Relaxed surfaces of Sc3Ir2Cu (P-3m1)

Miller indices refer to the conventional cell with roughly a = 4.6 Å, c = 5.6 Å. A slab's termination, or an adsorbate's site, needn't be the most stable one. Unless it was free, the lattice is the bulk crystal's, which may come from another functional.

A (10-12) slab (5 Cu, 10 Ir and 15 Sc atoms), relaxed in r2SCAN:
30
Lattice="4.5421 0 0 0 9.6553 0 0 0 24.0725" pbc="T T F"
Sc 0 1.604 7.395
Sc 0 4.807 7.449
Sc 0 8.169 7.456
Ir 2.271 0.033 7.655
Ir 2.271 3.257 7.699
Cu 2.271 6.476 7.68
Ir 0 6.457 9.641
Ir 0 0.068 9.789
Sc 2.271 1.641 9.777
Cu 0 3.224 9.754
Sc 2.271 4.851 9.774
Sc 2.271 8.107 9.752
Cu 2.271 0.04 12.036
Ir 2.271 3.251 12.043
Sc 0 4.868 12.036
Ir 2.271 6.484 12.029
Sc 0 8.064 12.004
Sc 0 1.671 12.068
Ir 0 0.012 14.283
Sc 2.271 1.629 14.321
Sc 2.271 4.884 14.298
Cu 0 6.512 14.318
Sc 2.271 8.094 14.295
Ir 0 3.279 14.431
Ir 2.271 0.047 16.417
Cu 2.271 3.26 16.393
Ir 2.271 6.478 16.374
Sc 0 1.567 16.617
Sc 0 4.928 16.624
Sc 0 8.132 16.678

A (11-20) slab (5 Cu, 10 Ir and 15 Sc atoms), relaxed in r2SCAN:
30
Lattice="5.5976 0 0 0 7.8672 0 0 0 23.9842" pbc="T T F"
Sc 1.014 2.69 7.376
Sc 4.583 5.177 7.376
Sc 2.799 0 7.477
Ir 3.81 2.581 7.635
Ir 1.788 5.286 7.635
Cu 0 0 7.659
Ir 1.822 1.299 9.689
Sc 4.659 1.332 9.737
Cu 0 3.934 9.684
Sc 2.799 3.934 9.72
Sc 0.939 6.535 9.737
Ir 3.776 6.569 9.689
Cu 0 0 11.992
Sc 2.799 0 11.992
Sc 0.942 2.631 11.992
Ir 3.75 2.624 11.992
Ir 1.847 5.243 11.992
Sc 4.655 5.236 11.992
Sc 4.659 1.332 14.247
Sc 0.939 6.535 14.247
Ir 1.822 1.299 14.295
Cu 0 3.934 14.301
Sc 2.799 3.934 14.264
Ir 3.776 6.569 14.295
Cu 0 0 16.325
Ir 3.81 2.581 16.349
Ir 1.788 5.286 16.349
Sc 2.799 0 16.507
Sc 1.014 2.69 16.609
Sc 4.583 5.177 16.609

A (10-10) slab (8 Cu, 16 Ir and 24 Sc atoms), relaxed in r2SCAN:
48
Lattice="5.5976 0 0 0 9.0842 0 0 0 30.6343" pbc="T T F"
Sc 2.598 0 7.6
Cu 5.476 0 7.869
Sc 4.543 2.398 8.69
Sc 4.543 6.686 8.69
Ir 1.766 2.095 8.913
Ir 1.766 6.989 8.913
Sc 1.05 4.542 9.875
Ir 3.76 0 10.071
Ir 3.839 4.542 10.132
Sc 0.899 0 10.216
Cu 5.551 2.386 11.315
Cu 5.551 6.698 11.315
Sc 2.786 2.276 11.384
Sc 2.786 6.808 11.384
Sc 4.658 0 12.701
Ir 1.815 4.542 12.668
Sc 4.655 4.542 12.695
Ir 1.861 0 12.76
Sc 0.933 2.275 13.993
Ir 3.765 2.265 14.017
Sc 0.933 6.809 13.993
Ir 3.765 6.819 14.017
Cu 0.021 0 15.305
Sc 2.813 0 15.342
Sc 2.785 4.542 15.292
Cu 5.577 4.542 15.33
Ir 1.833 2.277 16.618
Sc 4.664 2.267 16.641
Ir 1.833 6.807 16.618
Sc 4.664 6.817 16.641
Sc 0.943 0 17.939
Sc 0.94 4.542 17.933
Ir 3.736 4.542 17.874
Ir 3.782 0 17.966
Cu 0.047 2.156 19.319
Sc 2.812 2.266 19.25
Sc 2.812 6.818 19.25
Cu 0.047 6.928 19.319
Sc 4.699 4.542 20.419
Ir 1.759 0 20.503
Ir 1.838 4.542 20.563
Sc 4.548 0 20.759
Ir 3.831 2.447 21.722
Ir 3.831 6.638 21.722
Sc 1.055 2.144 21.945
Sc 1.055 6.94 21.945
Cu 0.121 4.542 22.765
Sc 3 4.542 23.035

A (10-11) slab (10 Cu, 20 Ir and 30 Sc atoms), relaxed in r2SCAN:
60
Lattice="7.2086 0 0 -2.862 8.6216 0 0 0 30.992" pbc="T T F"
Cu 4.163 8.556 7.865
Sc 5.089 1.806 8.034
Sc 3.701 5.905 8.039
Ir 1.638 7.708 8.702
Ir 2.965 3.39 8.754
Sc 0.637 5.023 8.919
Sc 2.178 0.7 8.956
Ir -0.03 2.367 9.596
Ir -1.466 6.711 9.588
Sc 5.096 4.091 10.153
Sc 3.637 8.385 10.253
Cu 2.836 5.717 10.632
Cu 4.304 1.449 10.665
Sc 2.167 3.118 11.199
Sc 0.746 7.424 11.172
Ir 1.527 0.503 11.74
Ir 0.073 4.818 11.711
Sc -0.681 2.178 12.271
Sc -2.114 6.471 12.266
Ir 4.349 3.839 12.809
Ir 2.908 8.145 12.848
Sc 3.65 1.216 13.357
Sc 2.216 5.52 13.35
Cu 1.487 2.889 13.915
Cu 0.066 7.2 13.89
Sc 0.758 0.25 14.413
Sc -0.678 4.565 14.41
Ir 5.842 1.939 14.978
Ir 4.409 6.252 14.982
Sc 3.664 3.61 15.49
Sc 2.221 7.915 15.502
Ir 2.905 0.965 16.014
Ir 1.476 5.274 16.01
Sc 0.78 2.654 16.579
Sc -0.646 6.96 16.582
Cu 0.051 0.014 17.077
Cu -1.39 4.325 17.102
Sc 5.097 1.688 17.635
Sc 3.669 6.006 17.642
Ir 2.977 3.38 18.144
Ir 1.536 7.686 18.183
Sc 2.219 0.726 18.721
Sc 0.79 5.054 18.725
Ir 0.012 2.401 19.252
Ir -1.396 6.707 19.281
Sc 5.139 4.101 19.82
Sc 3.719 8.407 19.793
Cu 4.443 1.455 20.327
Cu 3.049 5.809 20.36
Sc 2.248 3.14 20.739
Sc 0.789 7.434 20.839
Ir 1.569 0.537 21.396
Ir 0.142 4.814 21.404
Sc -0.639 2.203 22.036
Sc -1.961 6.502 22.073
Ir 2.92 8.135 22.238
Ir 4.247 3.817 22.29
Sc 3.658 1.098 22.958
Sc 2.184 5.62 22.953
Cu 1.722 2.969 23.127

A (21-31) slab (16 Cu, 32 Ir and 48 Sc atoms), relaxed in r2SCAN:
96
Lattice="9.6553 0 0 -0.0802 14.417 0 0 0 26.3955" pbc="T T F"
Sc 6.83 13.69 7.712
Sc 7.038 6.536 7.763
Cu 9.401 14.324 7.899
Sc 1.593 5.341 8.243
Ir 4.531 5.607 8.211
Sc 1.575 12.389 8.229
Ir 4.399 12.792 8.221
Sc 6.039 3.516 8.555
Ir 8.59 4.516 8.59
Sc 5.96 10.72 8.577
Ir 8.523 11.717 8.576
Sc 0.489 2.259 9.012
Cu 3.196 3.067 9.018
Sc 0.376 9.373 8.993
Cu 3.112 10.157 9.062
Ir 7.495 1.329 9.393
Sc 4.713 0.68 9.539
Sc 4.714 7.877 9.545
Ir 7.438 8.577 9.456
Ir 2.043 0.041 9.869
Ir 2.051 7.275 9.923
Sc 9.097 6.538 10.131
Sc 9.017 13.688 10.235
Cu 6.427 5.758 10.305
Cu 6.33 12.956 10.308
Sc 3.788 5.062 10.583
Sc 3.703 12.252 10.596
Ir 1.115 4.32 10.762
Ir 1.04 11.48 10.77
Sc 8.043 3.606 11.011
Sc 7.978 10.81 11.043
Ir 5.351 2.873 11.226
Ir 5.292 10.093 11.249
Sc 2.678 2.149 11.489
Sc 2.631 9.362 11.524
Cu 0.02 1.522 11.725
Cu -0.025 8.728 11.714
Sc 6.94 0.715 11.996
Sc 6.914 7.922 12.015
Ir 4.228 14.391 12.247
Ir 4.289 7.187 12.252
Sc 1.589 6.475 12.488
Sc 1.546 13.686 12.493
Ir 8.549 5.767 12.72
Ir 8.487 12.968 12.778
Sc 5.9 5.01 12.949
Sc 5.838 12.217 12.963
Cu 3.216 4.301 13.171
Cu 3.154 11.529 13.224
Sc 0.532 3.613 13.432
Sc 0.47 10.82 13.447
Ir 7.539 2.862 13.618
Ir 7.476 10.063 13.675
Sc 4.824 2.144 13.902
Sc 4.781 9.355 13.908
Ir 2.142 1.439 14.148
Ir 2.081 8.644 14.143
Sc 9.165 0.698 14.4
Sc 9.111 7.908 14.38
Cu 6.395 7.102 14.682
Cu 6.35 14.308 14.671
Sc 3.739 6.468 14.871
Sc 3.692 13.681 14.906
Ir 1.078 5.737 15.147
Ir 1.019 12.957 15.17
Sc 8.048 5.02 15.353
Sc 7.982 12.224 15.384
Ir 5.33 4.35 15.626
Ir 5.255 11.51 15.633
Sc 2.667 3.578 15.799
Sc 2.582 10.768 15.812
Cu 0.04 2.874 16.087
Cu -0.057 10.072 16.09
Sc 7.009 2.142 16.161
Sc 6.928 9.292 16.264
Ir 4.408 1.372 16.527
Ir 4.319 8.555 16.473
Sc 1.737 0.733 16.856
Ir 8.588 7.253 16.939
Sc 1.656 7.953 16.85
Ir 8.611 0.084 17.002
Cu 3.258 5.674 17.333
Sc 5.994 6.458 17.402
Cu 3.174 12.763 17.378
Sc 5.881 13.571 17.383
Ir 7.503 4.113 17.82
Sc 0.41 5.11 17.818
Ir 7.436 11.314 17.806
Sc 0.331 12.314 17.841
Ir 1.972 3.038 18.174
Sc 4.795 3.441 18.167
Ir 1.839 10.224 18.184
Sc 4.777 10.489 18.152
Cu 6.624 1.506 18.497
Sc 8.988 9.295 18.632
Sc 9.196 2.141 18.683

A (20-23) slab (16 Cu, 32 Ir and 48 Sc atoms), relaxed in r2SCAN:
96
Lattice="9.0842 0 0 2.2711 16.2663 0 0 0 25.7291" pbc="T T F"
Sc 8.956 14.747 7.772
Sc 4.667 14.751 7.777
Cu 2.267 15.96 7.828
Sc 4.507 11.525 8.056
Sc 9.117 11.522 8.054
Ir 2.27 13.247 8.146
Ir 6.812 13.135 8.187
Sc 4.545 8.446 8.523
Sc 9.081 8.445 8.524
Ir 2.271 9.979 8.523
Ir 6.813 9.992 8.522
Sc 4.537 5.058 8.971
Sc 9.089 5.072 8.973
Cu 2.273 6.786 8.976
Cu 6.811 6.756 8.966
Sc 4.543 1.808 9.326
Sc 9.083 1.896 9.391
Ir 6.802 3.548 9.442
Ir 2.282 3.538 9.45
Ir 2.261 0.276 9.744
Ir 6.824 0.272 9.739
Sc 6.813 15.029 10.016
Sc 2.272 14.991 10.094
Cu 4.554 13.41 10.195
Cu 9.072 13.405 10.187
Sc 6.812 11.838 10.443
Sc 2.271 11.856 10.411
Ir 4.536 10.301 10.635
Ir 9.09 10.301 10.635
Sc 2.27 8.68 10.805
Sc 6.813 8.679 10.791
Ir 4.541 7.023 10.886
Ir 9.085 7.022 10.889
Sc 2.273 5.431 11.258
Sc 6.811 5.433 11.256
Cu 4.542 3.759 11.422
Cu 9.085 3.798 11.47
Sc 2.276 2.242 11.732
Sc 6.808 2.24 11.721
Ir 4.543 0.71 11.963
Ir 9.083 0.721 11.996
Sc 4.549 15.365 12.26
Sc 9.078 15.355 12.251
Ir 2.272 13.736 12.501
Ir 6.812 13.754 12.474
Sc 4.546 12.187 12.701
Sc 9.081 12.185 12.7
Cu 2.272 10.578 12.85
Cu 6.812 10.539 12.879
Sc 4.538 8.931 13.028
Sc 9.088 8.933 13.029
Ir 6.812 7.382 13.228
Ir 2.272 7.363 13.255
Sc 4.536 5.753 13.469
Sc 9.09 5.763 13.478
Ir 6.814 4.131 13.734
Ir 2.27 4.142 13.766
Sc 4.537 2.609 13.997
Sc 9.089 2.612 14.008
Cu 2.271 1.092 14.307
Cu 6.812 1.054 14.259
Sc 2.273 15.685 14.473
Sc 6.811 15.687 14.471
Ir 4.543 14.095 14.844
Ir 9.084 14.096 14.841
Sc 2.271 12.439 14.938
Sc 6.814 12.438 14.924
Ir 4.548 10.817 15.094
Ir 9.079 10.817 15.094
Sc 2.272 9.28 15.286
Sc 6.813 9.261 15.318
Cu 4.53 7.708 15.534
Cu 9.096 7.712 15.542
Sc 6.812 6.127 15.635
Sc 2.272 6.088 15.714
Ir 4.553 4.576 15.985
Ir 9.073 4.58 15.991
Ir 4.531 1.313 16.279
Ir 9.096 1.304 16.287
Sc 6.814 2.956 16.338
Sc 2.27 3.043 16.403
Cu 6.811 14.331 16.753
Cu 2.273 14.362 16.763
Sc 9.08 16.046 16.756
Sc 4.547 16.06 16.758
Ir 2.271 11.126 17.207
Ir 6.814 11.139 17.206
Sc 4.539 12.672 17.206
Sc 9.088 12.673 17.205
Ir 2.272 7.982 17.542
Ir 6.814 7.871 17.583
Sc 4.577 9.593 17.674
Sc 9.051 9.596 17.676
Cu 6.817 5.158 17.901
Sc 4.417 6.366 17.952
Sc 9.213 6.371 17.957

A (21-30) slab (14 Cu, 28 Ir and 42 Sc atoms), relaxed in r2SCAN:
84
Lattice="5.5976 0 0 0 24.0346 0 0 0 25.3073" pbc="T T F"
Sc 2.617 0.018 7.594
Cu 5.487 23.723 7.747
Sc 4.421 21.317 7.851
Sc 4.534 9.431 7.98
Ir 1.678 21.593 8.138
Ir 1.655 9.259 8.227
Sc 0.975 18.942 8.345
Sc 0.94 6.853 8.397
Ir 3.772 18.863 8.624
Ir 3.783 6.88 8.661
Sc 2.782 16.319 8.924
Sc 2.833 4.276 8.952
Cu 5.588 16.345 9.118
Cu 0.037 4.327 9.194
Sc 4.593 13.657 9.305
Sc 4.719 1.713 9.4
Ir 1.903 1.701 9.51
Ir 1.816 13.845 9.56
Sc 1.03 11.213 9.781
Ir 3.749 23.185 9.916
Ir 3.846 11.13 9.972
Sc 0.923 23.17 10.048
Cu 5.526 20.603 10.346
Cu 0.001 8.658 10.398
Sc 2.756 20.602 10.419
Sc 2.769 8.557 10.472
Ir 1.834 5.95 10.916
Ir 1.802 18.004 10.87
Sc 4.646 18.038 10.92
Sc 4.663 6.034 10.965
Ir 3.769 15.449 11.341
Ir 3.775 3.428 11.379
Sc 0.934 15.427 11.403
Sc 0.97 3.427 11.465
Cu 5.542 12.866 11.807
Sc 2.815 0.866 11.936
Cu 5.565 0.904 11.91
Sc 2.776 12.888 11.878
Ir 1.823 10.317 12.369
Sc 4.664 10.307 12.386
Ir 1.859 22.308 12.444
Sc 4.662 22.309 12.43
Sc 0.933 7.719 12.921
Ir 3.774 7.709 12.938
Sc 0.936 19.751 12.877
Ir 3.739 19.752 12.864
Sc 2.822 5.138 13.429
Cu 0.033 17.122 13.398
Sc 2.782 17.16 13.371
Cu 0.056 5.16 13.5
Sc 4.628 14.598 13.842
Sc 4.664 2.599 13.905
Ir 1.823 14.598 13.929
Ir 1.828 2.577 13.966
Sc 0.935 11.992 14.342
Ir 3.796 0.021 14.438
Ir 3.763 12.076 14.391
Sc 0.952 24.023 14.387
Sc 2.829 9.469 14.835
Cu 5.596 9.368 14.909
Sc 2.842 21.459 14.888
Cu 0.072 21.457 14.961
Ir 1.752 6.896 15.335
Sc 4.674 18.891 15.26
Ir 1.849 18.875 15.392
Sc 4.568 6.813 15.526
Ir 3.782 4.181 15.747
Ir 3.695 16.325 15.797
Sc 0.878 16.313 15.907
Sc 1.005 4.369 16.002
Cu 5.56 13.699 16.114
Cu 0.01 1.681 16.189
Sc 2.816 1.707 16.383
Sc 2.765 13.75 16.355
Ir 1.814 11.146 16.646
Ir 1.825 23.198 16.683
Sc 4.658 11.173 16.911
Sc 4.622 23.119 16.962
Ir 3.943 8.767 17.08
Ir 3.92 20.467 17.169
Sc 1.064 8.595 17.327
Sc 1.176 20.744 17.456
Cu 0.111 18.337 17.561
Sc 2.98 18.007 17.713

A (10-13) slab (14 Cu, 28 Ir and 42 Sc atoms), relaxed in r2SCAN:
84
Lattice="9.0842 0 0 2.2711 13.0611 0 0 0 26.7008" pbc="T T F"
Sc 2.382 1.593 7.841
Sc 6.701 1.589 7.845
Cu 9.083 0.327 7.863
Ir 9.083 3.041 8.211
Sc 2.229 4.694 8.218
Sc 6.855 4.694 8.221
Ir 4.542 3.172 8.253
Ir 4.544 6.292 8.791
Ir 9.083 6.289 8.79
Sc 2.272 7.847 8.797
Sc 6.813 7.853 8.793
Cu 4.557 9.454 9.274
Cu 9.068 9.451 9.3
Sc 6.813 11.253 9.314
Sc 2.271 11.16 9.381
Ir 4.529 12.725 9.714
Ir 9.096 12.723 9.718
Sc 4.542 1.224 10.031
Sc 9.083 1.26 10.135
Ir 2.277 2.829 10.324
Ir 6.806 2.827 10.331
Sc 4.542 4.374 10.596
Sc 9.083 4.357 10.578
Cu 2.266 5.924 10.81
Cu 6.817 5.916 10.816
Sc 4.547 7.512 11.1
Sc 9.08 7.511 11.107
Ir 2.27 9.098 11.237
Ir 6.814 9.123 11.207
Sc 4.551 10.707 11.584
Sc 9.075 10.718 11.603
Ir 6.811 12.277 11.929
Ir 2.272 12.256 11.964
Sc 2.279 0.811 12.231
Sc 6.805 0.81 12.235
Cu 4.545 2.432 12.597
Cu 9.081 2.465 12.665
Sc 2.273 4.017 12.855
Sc 6.811 4.011 12.865
Ir 4.545 5.563 13.104
Ir 9.082 5.556 13.102
Sc 2.271 7.153 13.35
Sc 6.813 7.153 13.35
Ir 4.544 8.749 13.599
Ir 9.082 8.742 13.596
Sc 2.269 10.288 13.845
Sc 6.815 10.294 13.835
Cu 4.546 11.84 14.036
Cu 9.081 11.873 14.103
Sc 4.55 0.434 14.466
Sc 9.077 0.433 14.47
Ir 2.27 2.049 14.736
Ir 6.815 2.028 14.772
Sc 4.552 3.587 15.098
Sc 9.075 3.598 15.117
Ir 2.272 5.207 15.464
Ir 6.812 5.182 15.494
Sc 4.546 6.794 15.594
Sc 9.08 6.793 15.601
Cu 2.276 8.381 15.891
Cu 6.809 8.389 15.885
Sc 4.543 9.948 16.123
Sc 9.084 9.931 16.105
Ir 2.265 11.476 16.377
Ir 6.82 11.478 16.37
Sc 4.544 13.045 16.566
Sc 6.813 0.02 16.67
Ir 4.53 1.582 16.983
Ir 9.098 1.58 16.987
Sc 2.271 3.145 17.32
Sc 6.814 3.052 17.387
Cu 4.558 4.854 17.401
Cu 9.069 4.851 17.427
Sc 2.27 6.458 17.904
Sc 6.813 6.452 17.908
Ir 4.543 8.016 17.911
Ir 9.083 8.013 17.91
Ir 9.084 11.133 18.448
Sc 2.313 9.611 18.482
Sc 6.771 9.611 18.48
Ir 4.543 11.264 18.489
Cu 2.272 0.917 18.838
Sc 6.926 12.716 18.856
Sc 11.244 12.712 18.86

A (0001) slab (6 Cu, 12 Ir and 18 Sc atoms), relaxed in r2SCAN:
36
Lattice="4.5421 0 0 0 7.8672 0 0 0 31.6929" pbc="T T F"
Cu 0 7.83 7.909
Sc 2.271 1.38 8.428
Sc 0 5.158 8.406
Ir 2.271 6.563 9.274
Ir 0 2.596 9.372
Sc 2.271 3.944 10.192
Sc 0 7.846 10.346
Ir 2.271 1.317 11.203
Ir 0 5.223 11.165
Sc 0 2.628 12.103
Sc 2.271 6.542 12.075
Cu 2.271 3.942 13.012
Cu 0 7.852 13.133
Sc 2.271 1.311 13.992
Sc 0 5.241 13.988
Ir 0 2.619 14.887
Ir 2.271 6.558 14.876
Sc 2.271 3.938 15.821
Sc 0 7.863 15.872
Ir 2.271 1.315 16.806
Ir 0 5.243 16.817
Sc 0 2.623 17.701
Sc 2.271 6.559 17.705
Cu 2.271 3.949 18.56
Cu 0 7.859 18.681
Sc 2.271 1.306 19.59
Sc 0 5.258 19.618
Ir 0 2.617 20.489
Ir 2.271 6.578 20.528
Sc 2.271 3.954 21.346
Sc 0 7.857 21.501
Ir 2.271 1.338 22.321
Ir 0 5.238 22.419
Sc 0 2.554 23.265
Sc 2.271 6.643 23.287
Cu 2.271 3.971 23.784

A (31-40) slab (10 Cu, 20 Ir and 30 Sc atoms), relaxed in r2SCAN:
60
Lattice="5.5976 0 0 0 16.3768 0 0 0 25.4461" pbc="T T F"
Sc 4.51 13.866 7.468
Ir 1.639 13.725 7.731
Sc 2.638 4.441 7.928
Cu 5.509 4.13 8.11
Sc 0.927 11.339 8.111
Sc 4.458 1.729 8.416
Ir 3.762 11.38 8.374
Ir 1.739 2.073 8.691
Sc 2.828 8.807 8.889
Cu 0.028 8.89 9.129
Sc 1.011 15.8 9.119
Ir 3.822 15.693 9.338
Sc 4.729 6.288 9.585
Ir 1.919 6.285 9.68
Cu 5.559 13.307 9.949
Sc 2.74 13.216 10.03
Ir 3.776 3.777 10.321
Sc 0.939 3.782 10.454
Ir 1.807 10.656 10.705
Sc 4.641 10.747 10.73
Cu 5.513 1.256 11
Sc 2.762 1.253 11.079
Ir 3.779 8.187 11.394
Sc 0.974 8.167 11.458
Ir 1.818 15.119 11.824
Sc 4.666 15.117 11.822
Sc 2.821 5.673 12.176
Cu 5.58 5.721 12.195
Sc 0.922 12.61 12.541
Ir 3.72 12.6 12.542
Ir 1.878 3.147 12.904
Sc 4.676 3.137 12.905
Cu 0.018 10.026 13.251
Sc 2.776 10.073 13.27
Sc 0.932 0.63 13.624
Ir 3.779 0.628 13.623
Sc 4.624 7.58 13.988
Ir 1.819 7.56 14.052
Cu 0.085 14.491 14.446
Sc 2.835 14.494 14.367
Sc 0.956 5 14.716
Ir 3.791 5.091 14.742
Sc 4.659 11.964 14.992
Ir 1.821 11.97 15.126
Sc 2.858 2.531 15.416
Cu 0.038 2.44 15.497
Ir 3.678 9.462 15.766
Sc 0.868 9.459 15.861
Ir 1.776 0.054 16.108
Cu 5.57 6.857 16.317
Sc 4.586 16.324 16.327
Sc 2.77 6.94 16.557
Ir 3.858 13.674 16.755
Sc 1.139 14.018 17.03
Ir 1.836 4.367 17.072
Sc 4.67 4.408 17.335
Cu 0.088 11.617 17.337
Sc 2.96 11.306 17.518
Ir 3.958 2.022 17.715
Sc 1.088 1.881 17.978

A (21-30) slab (7 Cu, 14 Ir and 21 Sc atoms), relaxed in r2SCAN with the first 14 atoms held:
42
Lattice="5.5976 0 0 0 12.0173 0 0 0 24.8117" pbc="T T F"
Ir 1.835 6.009 10.919
Sc 4.656 6.009 10.919
Sc 0.942 3.434 11.415
Ir 3.763 3.434 11.415
Cu 0 0.858 11.91
Sc 2.799 0.858 11.91
Ir 1.835 10.301 12.406
Sc 4.656 10.301 12.406
Sc 0.942 7.725 12.901
Ir 3.763 7.725 12.901
Cu 0 5.15 13.397
Sc 2.799 5.15 13.397
Ir 1.835 2.575 13.893
Sc 4.656 2.575 13.893
Sc 2.633 0.005 7.571
Cu 5.498 11.728 7.724
Sc 4.461 9.292 7.858
Ir 1.707 9.556 8.134
Sc 1.022 6.926 8.354
Ir 3.797 6.823 8.627
Sc 2.801 4.271 8.941
Cu 0.016 4.391 9.12
Sc 4.713 1.723 9.401
Ir 1.9 1.699 9.487
Ir 3.754 11.171 9.886
Sc 0.922 11.143 10.015
Sc 2.784 8.581 10.434
Cu 5.575 8.573 10.363
Ir 3.785 0.03 14.403
Sc 0.946 11.985 14.388
Cu 0.024 9.361 14.916
Sc 2.842 9.448 14.855
Ir 1.754 6.887 15.318
Sc 4.569 6.805 15.5
Ir 3.756 4.175 15.716
Sc 0.989 4.367 15.954
Cu 5.584 1.733 16.165
Sc 2.779 1.698 16.341
Ir 1.836 11.116 16.664
Sc 4.684 11.156 16.932
Ir 3.959 8.745 17.09
Sc 1.077 8.552 17.33

A (21-31) slab (8 Cu, 16 Ir and 24 Sc atoms), relaxed in r2SCAN with the first 18 atoms held:
48
Lattice="7.2086 0 0 0.0537 9.6552 0 0 0 26.1583" pbc="T T F"
Sc 3.658 8.053 11.042
Ir 4.34 5.353 11.274
Sc 5.078 2.695 11.524
Cu 5.778 0.008 11.761
Sc 6.531 6.976 11.998
Ir 0.06 4.318 12.248
Sc 0.742 1.618 12.479
Ir 1.478 8.574 12.711
Sc 2.216 5.916 12.961
Cu 2.916 3.229 13.198
Sc 3.615 0.542 13.435
Ir 4.407 7.539 13.685
Sc 5.089 4.84 13.916
Ir 5.771 2.14 14.148
Sc 6.563 9.137 14.398
Cu 0.054 6.45 14.635
Sc 0.753 3.763 14.872
Ir 1.491 1.105 15.122
Sc 0.753 6.916 7.708
Cu 0.126 9.494 7.851
Sc 1.989 1.687 8.213
Ir 1.65 4.497 8.229
Sc 3.74 6.051 8.579
Ir 2.72 8.599 8.561
Sc 4.952 0.481 9.037
Cu 4.235 3.213 9.062
Ir 5.9 7.508 9.396
Sc 6.557 4.747 9.561
Ir 7.155 2.07 9.863
Sc 0.769 9.11 10.19
Cu 1.506 6.437 10.312
Sc 2.178 3.796 10.602
Ir 2.913 1.131 10.767
Sc 2.227 8.052 15.353
Ir 2.899 5.336 15.642
Sc 3.65 2.663 15.811
Cu 4.336 0.015 16.07
Sc 5.135 6.984 16.283
Ir 5.861 4.372 16.482
Sc 6.479 1.707 16.842
Ir 7.196 8.63 16.942
Cu 1.602 3.3 17.343
Sc 0.763 6.002 17.384
Sc 2.114 0.444 17.813
Ir 3.081 7.522 17.792
Sc 3.887 4.863 18.142
Ir 4.22 1.919 18.178
Sc 5.143 9.056 18.623

A (12-32) slab (8 Cu, 16 Ir and 24 Sc atoms), relaxed in r2SCAN:
48
Lattice="7.2086 0 0 1.4847 10.5666 0 0 0 24.9577" pbc="T T F"
Cu 2.105 9.136 7.628
Sc 6.528 10.055 7.553
Ir 5.799 5.033 7.75
Sc 2.155 1.014 7.984
Sc 6.457 2.643 8.306
Ir 7.264 7.843 8.508
Sc 3.676 3.886 8.762
Ir 4.357 9.298 8.86
Sc 7.942 5.32 9.172
Cu 7.078 0.19 9.285
Ir 4.395 1.356 9.513
Sc 4.994 6.708 9.518
Ir 1.441 2.706 9.97
Sc 2.159 8.028 10.061
Cu 5.77 4.24 10.499
Sc 6.52 9.361 10.569
Ir 2.917 5.463 10.9
Sc 2.167 0.21 10.974
Sc 6.476 1.615 11.397
Ir 7.184 6.79 11.393
Sc 3.62 2.941 11.812
Cu 4.315 8.138 11.818
Sc 0.747 4.305 12.245
Ir 1.486 9.581 12.239
Ir 4.292 0.383 12.719
Sc 5.03 5.659 12.713
Cu 1.463 1.826 13.14
Sc 2.158 7.022 13.146
Ir 5.802 3.173 13.564
Sc 6.51 8.348 13.561
Sc 3.611 9.754 13.984
Ir 2.86 4.5 14.058
Sc 6.466 0.602 14.388
Cu 7.216 5.723 14.459
Sc 3.619 1.936 14.897
Ir 4.336 7.258 14.987
Sc 0.784 3.255 15.44
Ir 1.382 8.607 15.444
Cu 5.908 9.773 15.673
Sc 5.045 4.644 15.786
Ir 1.42 0.666 16.098
Sc 2.102 6.077 16.196
Ir 5.722 2.121 16.449
Sc 6.529 7.32 16.652
Sc 3.622 8.949 16.974
Ir 7.187 4.93 17.208
Cu 3.673 0.827 17.329
Sc 7.943 10.475 17.405

A (11-24) slab (9 Cu, 18 Ir and 27 Sc atoms), relaxed in r2SCAN:
54
Lattice="7.8672 0 0 0 10.6704 0 0 0 25.2098" pbc="T T F"
Sc 1.257 9.047 7.591
Ir 1.015 3.802 7.731
Sc 7.776 1.412 7.882
Cu 7.705 6.848 8.105
Sc 6.474 4.313 8.25
Ir 6.69 9.616 8.393
Sc 5.136 7.369 8.605
Ir 5.345 1.954 8.887
Sc 4.046 10.231 8.97
Cu 3.959 4.935 9.239
Sc 2.657 2.467 9.269
Ir 2.618 7.846 9.458
Ir 1.391 0.041 9.772
Sc 1.31 5.385 9.766
Cu 0.098 2.969 10.218
Sc 7.847 8.269 10.3
Ir 6.501 5.837 10.557
Sc 6.605 0.5 10.66
Ir 5.22 8.761 11.024
Sc 5.261 3.428 11.067
Cu 3.926 0.977 11.354
Sc 3.919 6.353 11.443
Ir 2.611 3.893 11.737
Sc 2.638 9.246 11.791
Sc 1.346 1.515 12.182
Ir 1.283 6.825 12.214
Sc 0 4.405 12.605
Cu 0 9.74 12.605
Ir 6.584 1.985 12.996
Sc 6.522 7.294 13.028
Sc 5.229 10.234 13.419
Ir 5.257 4.917 13.473
Sc 3.948 2.457 13.767
Cu 3.941 7.833 13.855
Sc 2.607 5.381 14.143
Ir 2.647 0.048 14.186
Sc 1.263 8.31 14.55
Ir 1.366 2.972 14.653
Sc 0.02 0.541 14.91
Cu 7.769 5.841 14.992
Sc 6.557 3.424 15.443
Ir 6.476 8.768 15.438
Ir 5.25 0.963 15.752
Sc 5.21 6.342 15.94
Cu 3.908 3.874 15.971
Sc 3.821 9.249 16.24
Ir 2.523 6.855 16.322
Sc 2.731 1.441 16.605
Ir 1.177 9.863 16.816
Sc 1.393 4.496 16.96
Cu 0.162 1.961 17.104
Sc 0.091 7.398 17.327
Ir 6.852 5.008 17.478
Sc 6.61 10.433 17.619
